Relaxed structures: P6/mmm AlB2(10-12) on Ccce AuSn4(010)

5 cells of AlB2(10-12) on 2 of AuSn4(010), with [4-2-2-3] along [100]; the film is strained by −2.4% and −4.6% in the plane and +3.7% along its normal. The learned potential PET-MAD placed the film on the substrate, for up to three pairs of terminations. DFT then relaxed up to 6 Å on each side of the interface, with the rest of the substrate held and the rest of the film rigid, and the same atoms of each slab alone.

The interface (40 Al, 8 Au, 80 B and 32 Sn atoms), relaxed in r2SCAN+rVV10:
160
Lattice="0 6.5326 0 -13.0314 0 0 0 0 35.84" pbc="T T F"
Au -6.519 6.525 6.713
Au -0.003 6.525 6.713
Sn -8.376 1.823 7.099
Sn -1.86 1.823 7.099
Sn -11.178 4.696 7.094
Sn -4.662 4.696 7.094
Sn -11.224 1.851 7.154
Sn -4.708 1.851 7.154
Sn -8.334 4.671 7.159
Sn -1.818 4.671 7.159
Sn -11.956 1.083 9.959
Sn -5.44 1.083 9.959
Sn -8.697 2.194 9.99
Sn -2.182 2.194 9.99
Sn -10.851 4.349 9.991
Sn -4.335 4.349 9.991
Sn -7.588 5.458 9.961
Sn -1.073 5.458 9.961
Au -9.774 0 11.514
Au -3.258 0 11.514
Au -6.516 3.266 11.514
Au 0 3.266 11.514
Sn -7.386 0.793 12.803
Sn -11.006 1.99 13.074
Sn -1.324 5.329 13.121
Sn -4.472 1.92 13.227
Sn -5.097 5.111 13.177
Sn -8.529 3.979 13.366
Sn -11.402 5.159 13.369
Sn -1.388 1.789 13.459
Sn -3.016 4.492 15.378
Sn -8.356 1.82 15.478
Sn -12.058 3.008 15.668
Sn -7.185 5.608 15.653
Sn -4.117 0.977 16.109
Au -1.657 2.284 16.323
Sn -1.014 6.202 16.914
Sn -6.125 2.771 17.172
Sn -11.23 5.479 17.151
Al -10.333 1.596 17.367
Au -8.75 4.09 17.482
Al -4.913 5.255 17.519
Al -13.014 2.139 18.317
Al -2.679 3.405 18.357
Al -7.797 6.102 18.449
B -4.261 0.104 19.029
B -9.508 2.661 19.034
B -12.09 4.035 19.045
B -1.683 5.306 19.016
B -6.863 1.415 19.064
B -5.903 0.048 19.384
B -8.521 1.362 19.418
B -11.145 2.667 19.391
B -0.696 4.008 19.429
B -3.34 5.262 19.357
Al -2.354 0.723 19.779
Al -4.884 2.015 19.801
Al -7.53 3.341 19.844
Al -10.146 4.644 19.842
Al -12.764 5.978 19.818
B -9.171 0.047 20.334
B -11.806 1.357 20.313
B -1.366 2.658 20.302
B -3.976 3.947 20.307
B -6.574 5.277 20.33
B -10.803 0.076 20.828
B -5.585 3.982 20.837
B -0.382 1.394 20.865
B -2.963 2.71 20.885
B -8.176 5.324 20.899
Al -9.82 2.041 21.216
Al -4.601 5.952 21.207
Al -7.194 0.755 21.29
Al -12.422 3.369 21.268
Al -1.996 4.679 21.257
B -1.01 0.118 21.802
B -3.614 1.41 21.778
B -6.219 2.722 21.818
B -8.828 4.023 21.783
B -11.434 5.343 21.808
B -2.646 0.094 22.245
B -10.46 4.02 22.25
B -5.243 1.407 22.255
B -7.854 2.717 22.262
B -0.034 5.337 22.258
Al -12.071 0.79 22.722
Al -1.653 2.089 22.73
Al -4.254 3.401 22.722
Al -6.857 4.708 22.728
Al -9.467 6.016 22.723
B -5.879 0.139 23.216
B -8.493 1.446 23.216
B -11.095 2.75 23.209
B -0.672 4.059 23.211
B -3.281 5.362 23.21
B -7.509 0.145 23.693
B -10.115 1.452 23.693
B -12.721 2.759 23.693
B -2.296 4.065 23.693
B -4.903 5.372 23.693
Al -3.908 0.831 24.173
Al -6.514 2.137 24.173
Al -9.12 3.443 24.173
Al -11.726 4.75 24.173
Al -1.301 6.056 24.173
B -10.746 0.179 24.623
B -0.321 1.486 24.623
B -2.927 2.792 24.623
B -5.534 4.099 24.623
B -8.14 5.405 24.623
B -12.369 0.194 25.11
B -1.944 1.501 25.11
B -4.55 2.807 25.11
B -7.156 4.114 25.11
B -9.763 5.42 25.11
Al -8.789 0.847 25.62
Al -11.395 2.154 25.62
Al -0.97 3.46 25.62
Al -3.576 4.767 25.62
Al -6.183 6.074 25.62
B -2.584 0.216 26.009
B -5.19 1.522 26.009
B -7.796 2.829 26.009
B -10.403 4.136 26.009
B -13.009 5.442 26.009
B -4.212 0.219 26.463
B -6.818 1.525 26.463
B -9.425 2.832 26.463
B -12.031 4.138 26.463
B -1.606 5.445 26.463
Al -0.615 0.906 27.084
Al -3.221 2.212 27.084
Al -5.827 3.519 27.084
Al -8.434 4.826 27.084
Al -11.04 6.132 27.084
B -7.447 0.266 27.449
B -10.053 1.572 27.449
B -12.659 2.879 27.449
B -2.234 4.185 27.449
B -4.841 5.492 27.449
B -9.05 0.323 28.004
B -11.656 1.629 28.004
B -1.231 2.936 28.004
B -3.837 4.242 28.004
B -6.444 5.549 28.004
Al -5.497 0.929 28.628
Al -8.103 2.236 28.628
Al -10.71 3.542 28.628
Al -0.285 4.849 28.628
Al -2.891 6.155 28.628
B -12.32 0.304 28.933
B -1.895 1.61 28.933
B -4.501 2.917 28.933
B -7.108 4.223 28.933
B -9.714 5.53 28.933
B -0.936 0.271 29.227
B -3.543 1.577 29.227
B -6.149 2.884 29.227
B -8.755 4.191 29.227
B -11.361 5.497 29.227

The strained slab of P6/mmm AlB2(10-12) alone (40 Al and 80 B atoms), relaxed in r2SCAN+rVV10:
120
Lattice="0 6.5326 0 -13.0314 0 0 0 0 25.6" pbc="T T F"
Al -10.733 3.222 6.797
Al -12.984 2.248 7.792
Al -2.535 3.578 7.824
Al -5.137 4.856 7.829
Al -7.758 6.103 7.928
Al -4.843 2.236 8.413
B -4.226 0.189 8.548
B -6.832 1.488 8.523
B -9.477 2.774 8.502
B -12.008 4.111 8.539
Al -2.236 0.951 8.629
B -1.594 5.426 8.579
Al -7.444 3.519 8.662
Al -12.626 6.168 8.791
B -8.466 1.491 8.862
B -5.829 0.236 8.988
B -11.069 2.788 9.032
B -0.607 4.143 8.967
B -3.214 5.464 8.983
Al -10.052 4.746 9.258
B -9.134 0.151 9.783
B -11.774 1.411 9.786
B -1.304 2.744 9.818
B -3.916 4.063 9.797
B -6.519 5.386 9.833
B -10.768 0.133 10.29
B -0.349 1.444 10.345
B -2.942 2.748 10.273
B -5.553 4.051 10.254
B -8.13 5.411 10.352
Al -7.134 0.912 10.7
Al -9.741 2.142 10.677
Al -12.357 3.473 10.748
Al -1.925 4.796 10.742
Al -4.522 6.12 10.731
B -0.964 0.187 11.339
B -3.56 1.503 11.31
B -6.175 2.81 11.285
B -8.783 4.118 11.293
B -11.384 5.418 11.324
B -7.811 2.803 11.748
B -2.588 0.197 11.798
B -5.195 1.511 11.781
B -10.398 4.118 11.785
B -13.009 5.416 11.786
Al -12.023 0.868 12.138
Al -4.215 3.481 12.115
Al -6.812 4.788 12.147
Al -1.607 2.174 12.15
Al -9.414 6.102 12.181
B -5.841 0.22 12.715
B -8.447 1.524 12.71
B -11.052 2.821 12.69
B -0.629 4.128 12.714
B -3.241 5.433 12.706
B -7.47 0.217 13.179
B -10.076 1.523 13.179
B -12.682 2.83 13.179
B -2.257 4.136 13.179
B -4.863 5.443 13.179
Al -3.868 0.902 13.659
Al -6.475 2.208 13.659
Al -9.081 3.515 13.659
Al -11.687 4.821 13.659
Al -1.262 6.128 13.659
B -10.707 0.25 14.109
B -0.282 1.557 14.109
B -2.888 2.863 14.109
B -5.494 4.17 14.109
B -8.101 5.476 14.109
B -12.33 0.265 14.596
B -1.905 1.572 14.596
B -4.511 2.878 14.596
B -7.117 4.185 14.596
B -9.723 5.492 14.596
Al -8.75 0.919 15.106
Al -11.356 2.225 15.106
Al -0.931 3.531 15.106
Al -3.537 4.838 15.106
Al -6.144 6.145 15.106
B -2.545 0.287 15.495
B -5.151 1.594 15.495
B -7.757 2.9 15.495
B -10.364 4.207 15.495
B -12.97 5.513 15.495
B -4.173 0.29 15.949
B -6.779 1.596 15.949
B -9.385 2.903 15.949
B -11.992 4.209 15.949
B -1.567 5.516 15.949
Al -0.575 0.977 16.569
Al -3.182 2.284 16.569
Al -5.788 3.59 16.569
Al -8.394 4.897 16.569
Al -11.001 6.203 16.569
B -7.408 0.337 16.935
B -10.014 1.643 16.935
B -12.62 2.95 16.935
B -2.195 4.256 16.935
B -4.801 5.563 16.935
B -9.011 0.394 17.49
B -11.617 1.7 17.49
B -1.192 3.007 17.49
B -3.798 4.313 17.49
B -6.404 5.62 17.49
Al -5.458 1 18.114
Al -8.064 2.307 18.114
Al -10.671 3.613 18.114
Al -0.245 4.92 18.114
Al -2.852 6.226 18.114
B -12.281 0.375 18.418
B -1.856 1.681 18.418
B -4.462 2.988 18.418
B -7.068 4.294 18.418
B -9.675 5.601 18.418
B -0.897 0.342 18.713
B -3.503 1.649 18.713
B -6.109 2.955 18.713
B -8.716 4.262 18.713
B -11.322 5.568 18.713

The interface (40 Al, 8 Au, 80 B and 32 Sn atoms), relaxed in r2SCAN+rVV10:
160
Lattice="0 6.5326 0 -13.0314 0 0 0 0 35.84" pbc="T T F"
Au -6.519 6.525 6.902
Au -0.003 6.525 6.902
Sn -8.376 1.823 7.287
Sn -1.86 1.823 7.287
Sn -11.224 1.851 7.343
Sn -4.708 1.851 7.343
Sn -11.178 4.696 7.282
Sn -8.334 4.671 7.347
Sn -4.662 4.696 7.282
Sn -1.818 4.671 7.347
Sn -11.956 1.083 10.148
Sn -5.44 1.083 10.148
Sn -7.588 5.458 10.149
Sn -1.073 5.458 10.149
Sn -8.697 2.194 10.178
Sn -2.182 2.194 10.178
Sn -10.851 4.349 10.179
Sn -4.335 4.349 10.179
Au -9.774 0 11.702
Au -3.258 0 11.702
Au -6.516 3.266 11.702
Au 0 3.266 11.702
Sn -7.542 1.033 13.111
Sn -1.161 1.105 13.173
Sn -8.679 4.397 13.22
Sn -5.398 5.406 13.152
Sn -12.028 5.473 13.242
Sn -10.804 2.26 13.29
Sn -2.138 4.387 13.275
Sn -4.325 2.232 13.568
Sn -8.462 0.964 16.025
Au -10.894 2.234 16.048
Sn -5.745 6.208 16.033
Sn -0.321 3.474 16.058
Sn -1.934 0.945 16.156
Sn -6.872 3.467 16.235
Sn -9.601 4.73 16.174
Sn -3.215 4.657 16.217
Sn -12.161 6.296 16.258
Au -4.405 2.199 16.504
B -5.167 0.664 18.114
B -7.755 1.973 18.119
B -10.375 3.262 18.086
B -12.978 4.615 18.119
B -2.55 5.927 18.154
B -6.784 0.677 18.532
B -9.395 1.969 18.499
B -12.005 3.291 18.478
B -1.578 4.607 18.507
B -4.173 5.914 18.541
Al -3.176 1.432 18.801
Al -5.754 2.71 18.831
Al -8.374 3.996 18.832
Al -0.588 0.089 18.883
Al -10.986 5.289 18.869
B -12.653 1.992 19.445
B -10.043 0.676 19.451
B -2.221 3.311 19.47
B -4.823 4.617 19.488
B -7.436 5.907 19.461
B -11.668 0.697 19.942
B -1.245 2.008 19.945
B -9.06 5.914 19.948
B -3.842 3.319 19.969
B -6.449 4.613 19.953
Al -5.467 0.065 20.31
Al -8.072 1.358 20.302
Al -10.68 2.659 20.29
Al -0.255 3.975 20.303
Al -2.865 5.292 20.326
B -1.88 0.731 20.92
B -4.484 2.03 20.913
B -7.094 3.332 20.9
B -9.703 4.634 20.898
B -12.308 5.953 20.905
B -8.73 3.32 21.346
B -11.336 4.63 21.344
B -3.511 0.72 21.368
B -6.119 2.023 21.363
B -0.907 5.944 21.357
Al -10.337 0.101 21.761
Al -12.941 1.41 21.769
Al -2.519 2.717 21.772
Al -5.127 4.024 21.77
Al -7.732 5.325 21.76
B -6.759 0.75 22.311
B -9.365 2.056 22.309
B -11.971 3.364 22.305
B -1.544 4.674 22.312
B -4.151 5.98 22.318
B -8.388 0.749 22.764
B -10.993 2.057 22.764
B -0.567 3.364 22.766
B -3.173 4.673 22.771
B -5.781 5.978 22.769
Al -2.192 0.114 23.253
Al -4.798 1.42 23.253
Al -7.405 2.727 23.253
Al -10.011 4.033 23.253
Al -12.617 5.34 23.253
B -11.624 0.796 23.726
B -1.199 2.103 23.726
B -3.805 3.409 23.726
B -6.412 4.716 23.726
B -9.018 6.023 23.726
B -0.221 0.801 24.205
B -2.827 2.108 24.205
B -5.433 3.414 24.205
B -8.04 4.721 24.205
B -10.646 6.027 24.205
Al -7.059 0.159 24.674
Al -9.665 1.466 24.674
Al -12.271 2.772 24.674
Al -1.846 4.079 24.674
Al -4.452 5.385 24.674
B -3.468 0.819 25.109
B -6.074 2.125 25.109
B -8.68 3.432 25.109
B -11.286 4.738 25.109
B -0.861 6.045 25.109
B -5.095 0.825 25.577
B -7.701 2.131 25.577
B -10.307 3.438 25.577
B -12.914 4.744 25.577
B -2.489 6.051 25.577
Al -11.933 0.187 26.11
Al -1.507 1.494 26.11
Al -4.114 2.8 26.11
Al -6.72 4.107 26.11
Al -9.326 5.413 26.11
B -8.323 0.882 26.549
B -10.929 2.188 26.549
B -0.504 3.495 26.549
B -3.111 4.801 26.549
B -5.717 6.108 26.549
B -9.931 0.928 27.077
B -12.537 2.235 27.077
B -2.112 3.541 27.077
B -4.718 4.848 27.077
B -7.324 6.154 27.077
Al -3.776 0.233 27.741
Al -6.382 1.539 27.741
Al -8.988 2.846 27.741
Al -11.595 4.152 27.741
Al -1.169 5.459 27.741
B -0.183 0.889 27.952
B -2.789 2.196 27.952
B -5.395 3.502 27.952
B -8.002 4.809 27.952
B -10.608 6.115 27.952
B -1.811 0.897 28.288
B -4.417 2.204 28.288
B -7.023 3.51 28.288
B -9.63 4.817 28.288
B -12.236 6.123 28.288
Al -8.638 0.273 28.993
Al -11.244 1.58 28.993
Al -0.819 2.886 28.993
Al -3.425 4.193 28.993
Al -6.032 5.499 28.993

The strained slab of P6/mmm AlB2(10-12) alone (40 Al and 80 B atoms), relaxed in r2SCAN+rVV10:
120
Lattice="0 6.5326 0 -13.0314 0 0 0 0 24" pbc="T T F"
B -5.086 0.83 6.539
B -7.692 2.137 6.538
B -10.298 3.443 6.539
B -12.905 4.75 6.539
B -2.48 6.056 6.538
Al -0.492 0.238 6.85
Al -3.098 1.545 6.849
Al -8.311 4.158 6.848
B -6.718 0.826 6.891
B -9.324 2.132 6.891
Al -5.705 2.851 6.853
B -11.93 3.438 6.891
B -1.506 4.745 6.891
Al -10.917 5.464 6.853
B -4.112 6.052 6.891
B -10.013 0.756 7.818
B -12.619 2.062 7.818
B -2.194 3.368 7.818
B -4.8 4.676 7.818
B -7.406 5.981 7.817
B -11.639 0.761 8.327
B -1.213 2.067 8.327
B -3.82 3.374 8.327
B -6.426 4.68 8.327
B -9.032 5.987 8.327
Al -5.419 0.164 8.624
Al -8.025 1.471 8.624
Al -10.632 2.777 8.624
Al -0.207 4.084 8.624
Al -2.813 5.391 8.624
B -1.855 0.78 9.319
B -4.462 2.087 9.319
B -7.068 3.393 9.319
B -9.674 4.7 9.319
B -12.28 6.006 9.319
B -3.485 0.782 9.802
B -6.09 2.088 9.802
B -8.697 3.395 9.802
B -11.303 4.701 9.803
B -0.878 6.008 9.802
Al -10.307 0.165 10.093
Al -12.913 1.471 10.092
Al -2.488 2.778 10.092
Al -5.094 4.084 10.093
Al -7.701 5.391 10.092
B -6.734 0.797 10.724
B -9.341 2.103 10.724
B -11.947 3.41 10.724
B -1.522 4.716 10.724
B -4.128 6.023 10.724
B -8.368 0.788 11.176
B -10.975 2.095 11.176
B -0.55 3.401 11.176
B -3.156 4.708 11.176
B -5.762 6.014 11.176
Al -2.174 0.154 11.662
Al -4.78 1.46 11.662
Al -7.386 2.767 11.662
Al -9.992 4.073 11.662
Al -12.599 5.38 11.662
B -11.606 0.837 12.134
B -1.181 2.143 12.134
B -3.787 3.45 12.134
B -6.393 4.756 12.134
B -9 6.063 12.134
B -0.202 0.841 12.614
B -2.808 2.148 12.614
B -5.415 3.454 12.614
B -8.021 4.761 12.614
B -10.627 6.067 12.614
Al -7.04 0.199 13.083
Al -9.646 1.506 13.083
Al -12.253 2.812 13.083
Al -1.827 4.119 13.083
Al -4.434 5.425 13.083
B -3.449 0.859 13.518
B -6.055 2.165 13.518
B -8.662 3.472 13.518
B -11.268 4.778 13.518
B -0.843 6.085 13.518
B -5.077 0.865 13.986
B -7.683 2.171 13.986
B -10.289 3.478 13.986
B -12.895 4.784 13.986
B -2.47 6.091 13.986
Al -11.914 0.227 14.519
Al -1.489 1.534 14.519
Al -4.095 2.84 14.519
Al -6.701 4.147 14.519
Al -9.308 5.453 14.519
B -8.305 0.922 14.958
B -10.911 2.228 14.958
B -0.486 3.535 14.958
B -3.092 4.841 14.958
B -5.698 6.148 14.958
B -9.912 0.968 15.486
B -12.519 2.275 15.486
B -2.093 3.581 15.486
B -4.7 4.888 15.486
B -7.306 6.194 15.486
Al -3.757 0.273 16.15
Al -6.363 1.579 16.15
Al -8.97 2.886 16.15
Al -11.576 4.192 16.15
Al -1.151 5.499 16.15
B -0.164 0.929 16.361
B -2.77 2.236 16.361
B -5.377 3.542 16.361
B -7.983 4.849 16.361
B -10.589 6.155 16.361
B -1.792 0.937 16.697
B -4.399 2.244 16.697
B -7.005 3.55 16.697
B -9.611 4.857 16.697
B -12.217 6.163 16.697
Al -8.62 0.313 17.402
Al -11.226 1.62 17.402
Al -0.801 2.926 17.402
Al -3.407 4.233 17.402
Al -6.013 5.54 17.402
